Relaxed structures: amorphous SiO2/HfO2 with an oxide layer of 50% Ge and 50% V

Each slab has the added oxide between SiO2 below and HfO2 above. Learned potentials melted, quenched and relaxed it. DFT then relaxed only its middle, for up to 12 steps.

A slab (Ge4Hf24O114Si24V4), relaxed in r2SCAN:
170
Lattice="10.5 0 0 0 10.5 0 0 0 30" pbc="T T F"
O 7.487 4.775 5.367
O 4.785 4.361 5.476
O 6.222 2.207 5.639
O 2.153 3.563 5.836
O 9.976 4.324 5.8
O 9.567 6.902 5.832
Si 6.265 3.812 5.925
O 0.274 1.742 6.125
Si 8.825 5.439 6.129
O 1.538 8.068 6.052
O 9.984 9.557 6.221
O 6.051 10.086 6.199
O 8.296 1.01 6.292
Si 0.625 3.317 6.37
Si 3.409 4.463 6.359
O 2.889 5.972 6.38
O 4.306 8.141 6.456
Si 6.728 1.001 6.622
Si 10.488 8.053 6.57
Si 9.77 0.587 6.713
Si 2.859 7.511 6.82
Si 5.507 8.925 7.202
O 6.395 3.799 7.545
O 8.242 5.737 7.616
O 6.797 7.999 7.64
O 0.604 3.731 7.924
O 3.838 4.085 7.893
O 0.049 7.833 8.221
O 9.853 0.628 8.32
O 6.477 1.127 8.25
Si 7.15 6.618 8.433
O 2.609 7.785 8.404
O 4.895 9.647 8.52
Si 5.287 4.387 8.555
O 5.663 5.964 8.621
O 3.897 1.573 9.138
Si 5.229 0.606 9.164
Si 1.278 8.122 9.244
Si 0.854 3.313 9.508
O 1.353 9.718 9.511
Si 0.185 0.313 9.647
O 0.809 1.755 9.991
O 2.351 3.727 9.965
O 5.108 3.72 9.984
O 7.715 6.824 9.965
Si 3.715 2.874 10.148
O 10.209 4.05 10.4
O 1.136 7.266 10.614
O 5.699 0.659 10.722
O 9.646 10.17 10.713
O 5.555 6.165 11.233
Si 7.176 6.168 11.364
O 7.761 4.641 11.483
O 3.844 2.402 11.677
Ge 9.11 3.595 11.678
O 8.573 1.953 11.833
Si 4.683 1.043 11.945
O 3.517 10.424 11.924
O 3.062 6.182 12.085
Si 1.686 7.049 12.127
V 9.032 0.262 12.244
Si 4.59 6.523 12.473
O 7.756 9.941 12.639
O 7.448 6.881 12.807
O 4.692 8.108 12.834
O 1.899 8.484 12.847
O 9.972 3.696 13.239
O 0.696 6.296 13.159
Ge 3.418 9.233 13.159
O 5.422 1.153 13.369
O 10.351 10.446 13.396
O 5.223 5.773 13.761
Si 6.686 6.375 14.202
O 7.572 5.122 14.734
O 3.533 10.015 14.719
V 0.106 3.357 14.793
Si 0.855 6.158 14.781
Ge 4.707 0.842 14.942
O 0.739 1.801 15.029
O 1.319 4.549 15.009
Ge 10.451 0.156 15.143
O 8.778 0.598 15.403
O 9.872 6.269 15.391
O 6.531 7.472 15.353
O 3.792 2.228 15.504
O 1.893 7.071 15.558
O 6.084 0.146 15.78
O 9.399 3.761 15.937
Si 8.676 5.289 15.896
O 0.787 9.621 16.21
Si 7.579 0.348 16.465
O 4.104 8.366 17.01
Hf 2.196 8.341 17.098
Hf 6.069 8.258 17.13
V 3.082 2.026 17.188
O 8.084 5.805 17.236
O 7.73 9.436 17.241
O 4.051 0.676 17.504
O 1.516 1.452 17.602
O 7.566 1.463 17.61
O 3.457 3.128 18.372
O 6.263 7.143 18.72
O 1.724 7.294 18.744
O 6.423 4.388 18.989
O 1.716 4.865 18.985
O 2.463 9.626 18.971
O 9.677 7.176 19.109
O 5.865 9.602 19.062
Hf 7.774 5.819 19.215
O 9.635 4.765 19.259
O 9.527 10.188 19.291
Hf 0.907 0.489 19.416
Hf 7.534 0.472 19.37
Hf 4.197 0.331 19.512
V 0.561 5.956 19.615
O 5.689 1.544 19.902
O 0.454 2.269 20.073
O 2.731 1.442 20.294
O 8.028 2.087 20.42
Hf 2.43 3.451 20.389
Hf 6.091 3.381 20.563
O 4.17 7.169 20.611
Hf 2.504 8.191 20.608
Hf 5.901 8.168 20.599
Hf 9.432 8.493 20.623
Hf 9.475 3.396 20.715
O 7.729 7.232 20.784
O 4.215 4.115 21.035
O 0.767 7.063 21.025
O 7.753 4.578 21.148
O 4.193 9.631 21.125
O 0.803 9.687 21.068
O 7.684 9.718 21.071
O 0.771 4.561 21.167
O 2.486 3.274 22.766
O 5.989 3.271 22.765
O 9.483 3.273 22.764
O 2.49 8.524 22.77
O 5.984 8.522 22.764
O 9.485 8.522 22.767
O 9.486 0.549 22.961
O 2.486 0.552 22.962
O 5.984 0.551 22.963
O 2.487 5.802 22.961
O 5.987 5.8 22.959
O 9.487 5.801 22.961
Hf 0.736 4.689 23.248
Hf 4.236 4.688 23.247
Hf 7.735 4.688 23.247
Hf 7.734 9.938 23.249
Hf 0.736 9.939 23.252
Hf 4.235 9.937 23.252
Hf 9.485 2.026 24.349
Hf 5.987 7.274 24.349
Hf 2.486 2.025 24.351
Hf 5.985 2.025 24.352
Hf 2.488 7.273 24.353
Hf 9.486 7.274 24.352
O 0.733 3.321 24.722
O 4.237 3.32 24.723
O 7.736 3.322 24.725
O 0.735 8.57 24.727
O 4.239 8.569 24.729
O 7.733 8.571 24.724
O 0.735 0.88 24.776
O 4.234 0.878 24.778
O 7.736 0.879 24.773
O 0.737 6.128 24.775
O 4.237 6.127 24.774
O 7.736 6.129 24.773

A slab (Ge4Hf24O114Si24V4), relaxed in r2SCAN:
170
Lattice="10.5 0 0 0 10.5 0 0 0 30" pbc="T T F"
O 8.751 1.072 5.47
O 0.899 1.515 5.587
O 9.747 3.645 5.678
O 7.981 8.925 5.748
O 6.188 0.344 5.948
O 3.649 1.097 6.002
O 9.071 6.394 5.954
Si 9.928 2.061 6.058
Si 7.746 10.481 6.187
O 7.373 4.471 6.327
Si 8.949 4.845 6.459
Si 2.13 1.106 6.585
Si 8.864 7.868 6.629
O 10.311 8.581 6.708
Si 5.07 1.144 6.8
O 5.533 2.681 6.966
O 1.906 10.106 7.162
Si 6.373 3.944 7.477
O 9.815 1.931 7.687
O 2.064 2.247 7.719
O 8.029 0.079 7.793
O 5.334 5.141 7.818
Si 0.784 9.171 7.845
O 9.45 4.824 8.016
O 8.181 7.773 8.114
O 4.922 0.519 8.3
O 1.421 7.861 8.531
Si 9.256 0.728 8.626
O 7.304 3.575 8.771
O 10.433 10.126 8.857
O 3.167 4.187 8.967
Si 4.35 5.271 9.086
Si 2.384 2.801 9.182
O 3.718 6.763 9.166
Si 8.473 4.551 9.312
Si 8.216 7.373 9.646
Si 4.406 0.706 9.809
O 7.67 5.863 9.781
Si 2.238 7.156 9.754
O 9.013 1.437 10.026
O 3.518 2.019 10.015
O 0.992 2.777 9.976
O 3.361 10.008 10.039
O 9.686 7.33 10.335
O 7.248 8.389 10.432
O 1.597 5.848 10.544
O 9.272 3.958 10.573
O 4.971 5.062 10.624
Si 10.05 2.547 10.656
O 5.505 0.684 11.009
O 2.29 8.118 11.075
Si 2.831 9.567 11.5
O 9.93 9.394 11.726
Si 9.816 7.796 11.901
O 5.628 7.204 12.04
Si 6.96 8.107 12.014
O 10.266 1.956 12.121
Si 4.869 5.774 12.095
O 1.787 0.073 12.195
Si 1.664 5.896 12.197
Si 5.406 0.001 12.491
Ge 0.093 0.284 12.519
O 3.288 5.972 12.543
O 4.078 9.567 12.53
O 0.544 7.04 12.646
O 8.355 7.47 12.598
O 6.676 9.53 12.724
O 1.111 4.612 13.049
O 5.718 5.005 13.292
O 5.321 1.061 13.714
O 9.851 0.187 14.048
O 7.768 1.905 14.579
Si 0.74 4.193 14.589
O 0.275 2.643 14.671
O 6.397 7.162 14.705
Si 6.117 5.502 14.802
Ge 9.428 1.606 15.06
Ge 6.305 1.16 15.154
O 10.034 5.09 15.236
O 2.03 4.411 15.533
O 7.388 4.857 15.564
O 6.71 9.935 15.553
O 4.841 5.301 15.734
O 2.822 7.533 15.83
O 2.04 10.472 15.752
V 6.677 8.28 15.999
O 9.741 0.423 16.379
Ge 8.886 4.566 16.448
O 5.464 1.815 16.502
Hf 3.098 5.722 16.474
O 8.091 7.715 16.708
O 8.988 2.822 16.763
Hf 3.24 9.176 16.781
O 5.177 8.101 16.888
V 0.831 0.216 16.976
O 1.606 1.666 17.559
O 1.416 9.239 17.73
O 1.506 6.322 17.914
O 9.267 5.368 18.028
O 4.013 0.109 18.24
O 3.933 5.6 18.394
Hf 5.325 1.886 18.539
O 7.033 0.699 18.57
O 6.959 3.185 18.574
O 10.169 0.437 18.701
O 6.744 5.979 18.686
O 3.268 8.151 18.735
O 6.782 8.506 18.725
Hf 8.683 2.018 18.812
O 3.353 2.926 18.774
Hf 8.366 7.252 18.781
O 0.082 3.068 18.866
Hf 5.166 7.284 18.991
O 10.304 7.934 19.02
V 1.491 7.485 19.104
V 1.726 2.367 19.182
Hf 10.275 4.729 20.032
Hf 3.62 4.6 20.118
Hf 6.925 4.563 20.1
Hf 3.485 9.914 20.092
Hf 10.198 9.742 20.232
Hf 6.848 9.96 20.152
O 5.217 3.478 20.303
O 8.699 3.508 20.348
O 1.866 1.135 20.389
O 1.698 3.852 20.355
O 8.492 8.726 20.41
O 1.631 9.036 20.401
O 5.123 0.849 20.478
O 8.687 6.063 20.512
O 1.52 6.362 20.477
O 5.076 8.761 20.469
O 8.607 0.829 20.61
O 5.082 6.069 20.637
O 3.383 5.034 22.224
O 6.885 5.035 22.222
O 10.391 5.041 22.227
O 3.385 10.286 22.219
O 6.889 10.284 22.22
O 10.384 10.29 22.222
O 3.386 2.312 22.416
O 6.888 2.311 22.416
O 10.387 2.318 22.413
O 3.386 7.56 22.418
O 6.888 7.561 22.416
O 10.388 7.567 22.416
Hf 1.634 1.2 22.702
Hf 5.136 1.198 22.703
Hf 8.638 1.199 22.705
Hf 1.636 6.448 22.71
Hf 5.136 6.447 22.707
Hf 8.639 6.45 22.706
Hf 3.386 3.783 23.807
Hf 6.887 3.783 23.805
Hf 10.387 3.784 23.808
Hf 3.388 9.034 23.804
Hf 6.888 9.034 23.805
Hf 10.388 9.037 23.806
O 1.635 2.635 24.231
O 5.137 2.635 24.23
O 8.639 2.635 24.233
O 1.637 5.078 24.186
O 5.135 5.076 24.18
O 8.634 5.076 24.177
O 1.637 7.888 24.234
O 5.137 7.886 24.23
O 8.638 7.886 24.233
O 1.635 10.329 24.174
O 5.136 10.327 24.176
O 8.635 10.327 24.18

A slab (Ge4Hf24O114Si24V4), relaxed in r2SCAN:
170
Lattice="10.5 0 0 0 10.5 0 0 0 30" pbc="T T F"
O 8.5 3.417 5.114
O 6.526 1.433 5.633
Si 7.221 2.867 6.034
O 3.839 0.305 6.202
O 5.876 3.805 6.247
Si 9.366 3.855 6.504
Si 5.399 0.698 6.599
O 0.466 3.497 6.724
O 9.153 5.465 6.656
O 6.089 9.77 6.867
O 1.533 9.385 7.054
O 3.312 3.668 7.347
Si 2.679 0.043 7.35
O 8.234 2.994 7.386
O 7.688 7.738 7.444
O 1.906 1.447 7.582
Si 1.785 3.06 7.649
Si 4.943 3.433 7.558
O 5.182 1.82 7.789
Si 8.811 6.591 7.777
O 10.291 7.312 7.969
Si 6.584 8.789 8.034
Si 1.046 8.331 8.232
O 5.672 4.279 8.737
O 2.461 7.602 8.676
O 5.242 8.067 8.657
O 3.459 9.999 8.696
O 8.081 5.749 8.975
O 1.367 3.552 9.145
O 7.314 9.8 9.083
Si 3.756 8.474 9.228
O 0.505 9.265 9.446
Si 6.938 4.781 9.634
O 7.746 3.6 10.411
Si 1.872 4.385 10.491
O 3.411 4.968 10.627
O 0.838 5.619 10.661
Si 7.276 9.752 10.713
O 6.073 5.551 10.77
O 3.934 8.427 10.817
Si 10.298 9.215 10.919
O 8.849 9.972 11.101
O 6.177 0.359 11.238
O 6.626 8.321 11.228
O 9.912 7.683 11.28
Si 4.707 5.279 11.592
O 1.699 3.416 11.765
Si 10.34 6.231 11.791
O 0.979 9.811 11.832
Si 8.474 3.717 11.862
Si 5.133 8.136 11.899
O 3.433 0.551 12.009
O 9.69 2.656 12.018
O 9.088 5.222 12.002
Si 5.011 0.341 12.412
O 4.686 6.674 12.466
O 4.877 4.054 12.639
Si 2.026 0.115 12.754
Si 0.615 2.785 12.784
O 7.392 3.386 13.02
O 5.077 9.317 13.016
O 0.631 6.445 13.21
O 1.223 1.405 13.286
O 5.439 1.546 13.394
Si 5.883 3.092 13.498
O 2.431 9.735 14.025
O 0.412 3.736 14.086
O 2.837 5.236 14.419
Ge 1.121 5.271 14.447
O 8.695 7.098 14.509
O 10.175 9.396 14.607
O 6.25 6.163 14.908
O 5.655 3.514 15.049
O 7.747 10.416 15.01
Ge 10.221 7.732 15.329
Hf 4.524 5.317 15.439
Ge 2.369 9.546 15.734
O 0.287 6.001 15.835
V 7.515 6.924 15.787
V 9.075 10.158 15.803
O 9.95 1.385 15.939
O 1.504 7.981 15.934
O 4.08 9.506 16.108
O 3.748 2.361 16.439
O 6.397 8.161 16.496
O 7.796 2.596 16.647
O 3.981 6.948 16.553
O 9.091 8.4 16.594
O 1.563 0.075 16.836
O 8.14 5.827 16.901
Si 4.83 8.31 16.881
Hf 5.868 2.732 17.087
O 2.136 4.633 17.063
O 4.896 4.602 17.249
V 9.247 1.959 17.347
O 8.45 0.283 17.632
V 2.924 3.196 17.608
Hf 1.696 6.589 17.635
O 5.703 1.016 18.016
O 9.648 3.553 18.367
O 1.95 2.139 18.488
O 2.03 8.384 18.505
O 4.742 8.623 18.496
O 10.328 1.294 18.677
O 6.764 3.696 18.766
O 0.026 6.385 18.816
Hf 1.396 10.393 18.824
Hf 8.525 5.224 18.906
O 6.687 6.249 18.95
O 3.978 3.284 19.049
O 9.991 9.387 19.029
O 3.122 6.196 19.147
O 6.983 9.484 19.18
Hf 4.986 5.181 19.347
Si 8.503 10.188 19.319
Ge 5.228 10.373 19.317
O 3.381 0.102 19.457
O 8.306 1.141 20.108
Hf 3.415 8.005 20.155
Hf 10.455 2.627 20.254
Hf 10.243 7.843 20.325
Hf 6.84 2.545 20.44
O 8.589 6.618 20.446
Hf 6.771 7.734 20.37
Hf 3.121 2.018 20.479
O 5.246 1.295 20.551
O 1.33 1.061 20.663
O 5.005 6.725 20.697
O 1.605 3.643 20.779
O 8.64 3.818 20.752
O 8.602 9.122 20.849
O 5.108 9.192 20.821
O 5.335 3.978 20.922
O 1.564 8.765 20.85
O 3.349 2.654 22.48
O 6.846 2.658 22.483
O 10.352 2.662 22.479
O 3.351 7.906 22.471
O 6.851 7.91 22.476
O 10.35 7.911 22.48
O 3.35 5.18 22.668
O 6.852 5.184 22.67
O 10.349 5.189 22.677
O 3.352 10.433 22.674
O 6.852 10.437 22.669
O 10.352 10.438 22.666
Hf 1.597 4.069 22.962
Hf 5.1 4.065 22.961
Hf 8.601 4.072 22.964
Hf 1.601 9.32 22.958
Hf 5.102 9.319 22.958
Hf 8.602 9.321 22.958
Hf 3.351 1.403 24.064
Hf 6.852 1.403 24.064
Hf 10.352 1.405 24.06
Hf 3.352 6.653 24.055
Hf 6.852 6.656 24.059
Hf 10.351 6.659 24.065
O 1.597 2.697 24.436
O 5.096 2.698 24.44
O 8.603 2.697 24.434
O 1.603 7.949 24.431
O 5.1 7.948 24.43
O 8.6 7.95 24.432
O 1.6 0.255 24.487
O 5.104 0.256 24.485
O 8.602 0.255 24.486
O 1.603 5.507 24.488
O 5.101 5.507 24.482
O 8.599 5.508 24.493

A slab (Ge4Hf24O114Si24V4), relaxed in r2SCAN:
170
Lattice="10.5 0 0 0 10.5 0 0 0 30" pbc="T T F"
O 1.021 2.878 5.501
O 8.848 3.365 5.481
O 9.662 0.844 5.631
O 8.934 8.699 5.628
O 3.728 3.622 5.666
O 1.872 5.429 5.688
O 8.555 5.945 5.71
O 5.6 1.878 5.969
Si 10.038 2.383 6.021
O 6.349 4.383 5.963
Si 2.183 3.877 6.096
Si 7.954 4.515 6.227
O 3.03 7.819 6.315
Si 5.149 3.364 6.414
Si 9.135 7.288 6.43
Si 8.817 10.15 6.363
O 4.617 9.996 6.483
O 7.244 10.468 6.48
Si 1.817 6.752 6.643
O 0.26 7.228 6.607
Si 5.798 0.552 6.859
Si 4.233 8.568 7.15
O 5.679 7.827 7.345
O 10.024 2.492 7.648
O 2.139 3.711 7.717
O 8.171 4.303 7.842
O 8.223 7.359 7.788
O 9.385 9.998 7.864
O 4.959 3.397 8.042
O 2.187 6.271 8.154
O 5.723 0.973 8.441
Si 6.803 7.678 8.514
Si 9.48 3.697 8.59
O 0.044 4.913 8.693
Si 1.66 4.864 8.749
O 3.749 8.803 8.664
O 1.15 9.013 8.661
Si 10.202 9.527 9.145
Si 5.3 2.335 9.236
O 6.267 6.498 9.508
Si 2.455 8.822 9.594
O 7.07 8.937 9.562
O 9.509 8.336 10.039
O 10.337 0.292 10.147
O 9.302 3.148 10.082
O 6.518 2.914 10.151
O 2.176 4.583 10.229
O 4.083 2.087 10.3
O 2.336 7.486 10.495
O 2.581 10.042 10.629
Si 8.11 8.668 10.829
Si 6.104 6.554 11.129
O 4.689 7.143 11.643
Si 10.006 0.232 11.736
Si 9.512 3.196 11.683
Si 6.533 3.51 11.67
O 6.104 5.06 11.699
O 7.369 7.473 11.661
Si 1.865 4.488 11.815
O 8.592 9.868 11.846
Si 3.917 2.178 11.936
Si 3.09 7.234 11.905
O 0.267 4.189 12.06
O 9.829 1.731 12.268
O 2.783 3.27 12.341
O 8.038 3.534 12.285
Si 2.412 10.048 12.252
O 5.396 2.651 12.486
O 2.393 5.88 12.501
O 0.802 10.162 12.538
O 3.404 0.793 12.63
O 2.879 8.581 12.799
O 2.292 10.193 15.04
O 9.988 8.483 15.133
O 2.799 7.616 15.437
O 3.663 2.179 15.667
O 4.206 5.116 15.711
Ge 3.295 0.539 16.175
Hf 1.225 8.837 16.161
V 3.957 6.782 16.302
O 7.495 9.746 16.295
O 5.449 7.74 16.433
V 8.927 8.715 16.483
O 10.131 1.564 16.648
Ge 4.003 3.613 16.617
O 4.891 0.035 16.732
O 0.729 7.012 17.049
O 10.49 4.117 17.074
Ge 5.995 9.264 17.104
O 8.3 7.39 17.377
O 10.091 9.507 17.373
O 5.546 3.477 17.515
O 2.284 10.405 17.529
O 2.724 3.8 17.703
O 3.317 6.793 17.802
V 10.009 2.551 17.857
Ge 0.264 5.618 17.882
O 8.209 3.351 18.013
V 6.74 3.479 18.755
O 6.487 9.134 18.821
O 0.897 2.398 19.038
O 9.47 5.725 19.133
O 9.198 1.474 19.243
O 6.497 1.664 19.224
O 6.717 5.302 19.206
O 1.373 5.378 19.289
Hf 7.941 7.04 19.439
O 1.367 8.671 19.424
O 3.616 1.742 19.5
O 3.87 8.802 19.47
O 8.93 8.846 19.649
Hf 2.58 10.403 19.585
Hf 2.64 3.587 19.707
O 3.863 5.294 19.731
Hf 7.834 0.103 19.77
Hf 2.652 7.071 19.835
O 6.288 3.504 20.671
O 6.397 7.196 20.818
O 1.067 0.198 20.882
Hf 5.133 1.769 20.904
Hf 10.375 1.951 20.91
Hf 5.383 5.326 20.938
Hf 10.493 8.8 20.928
Hf 10.452 5.279 20.994
Hf 5.207 8.844 20.966
O 6.381 0.019 21.168
O 1.213 3.604 21.186
O 9.063 6.95 21.332
O 1.139 7.007 21.251
O 3.836 0.015 21.383
O 9.083 0.164 21.42
O 3.928 3.463 21.438
O 9.181 3.608 21.365
O 3.916 7.15 21.45
O 10.282 1.817 23.046
O 10.282 5.312 23.05
O 10.282 8.817 23.048
O 5.035 1.819 23.066
O 5.032 5.318 23.065
O 5.035 8.813 23.064
O 7.753 1.813 23.25
O 7.753 5.314 23.243
O 7.754 8.813 23.24
O 2.506 1.816 23.253
O 2.508 5.312 23.256
O 2.509 8.817 23.255
Hf 3.623 0.066 23.547
Hf 8.871 0.063 23.527
Hf 8.871 3.564 23.528
Hf 3.625 7.065 23.548
Hf 8.873 7.063 23.528
Hf 3.624 3.563 23.551
Hf 1.03 1.813 24.636
Hf 6.289 1.812 24.647
Hf 1.034 5.311 24.638
Hf 6.29 5.313 24.645
Hf 1.034 8.814 24.636
Hf 6.291 8.811 24.643
O 4.994 0.066 25.019
O 10.238 0.069 25.001
O 4.995 3.567 25.024
O 10.239 3.563 25.003
O 4.994 7.065 25.024
O 10.241 7.064 25.002
O 2.179 0.064 25.069
O 7.437 0.058 25.061
O 2.182 3.561 25.072
O 7.438 3.564 25.061
O 2.18 7.064 25.065
O 7.438 7.063 25.059

A slab (Ge4Hf24O114Si24V4), relaxed in r2SCAN:
170
Lattice="10.5 0 0 0 10.5 0 0 0 30" pbc="T T F"
O 0.058 4.29 5.333
O 0.013 8.662 5.325
O 9.067 2.102 5.441
O 8.322 10.027 5.404
O 1.52 6.485 5.575
O 8.272 7.332 5.598
O 6.614 1.457 5.722
O 2.605 4.09 5.698
O 2.578 8.879 5.665
O 8.034 4.657 5.795
Si 9.26 3.594 6.002
Si 9.034 8.709 5.974
Si 8.101 0.973 6.077
Si 1.323 4.971 6.072
Si 1.286 8.006 6.053
O 4.821 10.1 6.088
O 4.25 2.17 6.182
O 4.728 7.453 6.219
O 4.949 4.838 6.52
Si 3.943 8.838 6.515
Si 5.319 1.043 6.578
Si 3.852 3.66 6.61
Si 8.076 6.075 6.602
Si 5.199 6.271 7.225
O 6.773 6.34 7.486
O 9.481 3.463 7.619
O 9.126 8.83 7.599
O 8.233 0.871 7.7
O 1.112 4.947 7.7
O 9.29 6.03 7.683
O 1.049 8.034 7.666
O 3.565 8.89 8.094
O 5.707 0.946 8.168
O 3.523 3.583 8.17
Si 10.117 4.784 8.323
Si 10.39 8.672 8.601
O 4.507 6.543 8.672
Si 7.152 0.854 8.919
O 1.491 1.993 8.947
O 0.461 10.071 9.223
Si 3.636 7.739 9.313
Si 2.7 3.018 9.383
O 7.466 2.193 9.849
O 9.902 4.736 9.866
O 9.95 7.769 9.854
Si 0.752 0.962 9.986
O 7.206 10.102 9.954
O 2.166 4.307 10.141
O 2.381 6.952 10.084
O 3.697 2.295 10.42
O 9.882 1.575 10.528
O 4.449 8.479 10.482
Si 2.182 5.61 11.044
Si 8.501 2.157 11.121
O 1.718 0.847 11.309
Si 9.763 4.959 11.445
Si 9.707 7.841 11.454
Si 7.42 9.979 11.587
Si 3.185 1.458 11.698
O 4.212 0.261 11.829
O 9.059 6.377 11.845
O 8.896 3.602 11.861
O 0.801 5.309 11.892
O 8.668 8.995 11.865
Si 4.533 9.212 11.905
O 7.835 0.997 12.095
O 3.412 5.623 12.133
O 0.652 8.222 12.103
O 6.125 9.26 12.295
O 3.331 8.537 12.832
O 3.277 2.35 13.059
Si 1.74 8.307 13.304
V 3.516 6.142 13.829
O 1.829 6.777 13.884
O 5.297 6.485 14.07
O 1.188 9.258 14.454
O 4.893 0.843 14.574
V 4.271 2.284 14.566
O 5.706 3.379 14.598
O 3.243 4.876 14.873
O 7.878 1.696 15.398
O 3.529 7.471 15.458
Ge 5.273 7.103 15.733
V 7.099 3.226 15.76
O 3.206 2.31 15.988
O 8.521 4.175 16.122
O 9.193 9.767 16.208
Hf 0.496 8.959 16.287
Ge 8.38 0.67 16.736
Hf 2.661 5.901 16.715
O 6.569 7.73 16.669
O 1.256 4.118 16.996
O 1.204 7.189 17.003
O 4.736 6.031 17.072
O 1.507 10.287 17.128
O 6.333 3.124 17.172
O 6.764 0.265 17.323
Ge 2.446 2.869 17.435
O 9.31 1.686 17.884
Hf 9.669 3.92 17.86
O 4.511 1.015 18.62
O 3.621 3.54 18.559
Hf 6.05 7.036 18.601
O 1.773 1.832 18.68
O 7.908 4.641 18.673
O 2.68 5.934 18.701
O 10.389 8.706 18.693
O 10.259 5.618 18.84
O 5.473 9.045 18.847
V 6.009 0.268 18.875
Hf 1.264 10.34 19.096
O 5.551 5.179 19.296
Hf 1.114 7.066 19.341
O 6.961 1.994 19.399
O 2.46 8.776 19.427
Ge 6.514 3.711 19.467
O 7.784 7.183 19.64
O 7.8 10.225 19.626
O 9.693 3.336 19.84
Hf 3.469 2.13 20.11
Hf 8.89 1.526 20.186
O 4.68 7.145 20.228
Hf 3.695 5.215 20.345
Hf 8.957 8.752 20.292
Hf 8.896 5.431 20.465
O 10.239 10.439 20.514
Hf 4.158 9.005 20.586
O 4.989 3.339 20.72
O 5.351 0.178 20.829
O 2.334 0.602 20.78
O 10.179 7.201 20.924
O 2.369 3.664 20.979
O 7.362 4.041 21.071
O 2.102 6.428 21.123
O 7.926 1.29 21.909
O 10.469 1.829 22.069
O 10.178 4.947 22.139
O 2.905 9.172 22.159
O 7.984 6.106 22.264
O 8.156 8.937 22.32
O 4.567 5.321 22.38
O 5.471 8.695 22.462
Hf 1.075 3.489 22.626
Hf 6.059 3.802 22.647
Hf 6.501 0.041 22.729
Hf 1.36 0.144 22.661
O 5.364 1.88 22.802
Hf 0.966 6.751 22.883
O 0.508 8.72 22.998
O 2.387 2.04 23.153
Hf 6.638 7.224 23.409
Hf 9.058 1.725 23.572
O 2.002 4.946 23.632
O 7.692 3.221 23.693
Hf 8.847 5.033 23.789
Hf 3.846 8.86 23.864
Hf 9.231 9.004 24.03
O 6.569 5.296 24.095
O 2.55 7.274 24.09
O 7.881 0.182 24.237
O 10.379 0.276 24.182
Hf 3.973 1.631 24.235
O 10.154 3.414 24.214
Hf 3.857 5.534 24.195
O 9.93 6.693 24.275
O 2.651 10.423 24.394
O 5.165 10.441 24.355
O 4.935 7.246 24.628
O 4.304 3.581 24.709
O 7.697 7.982 24.802
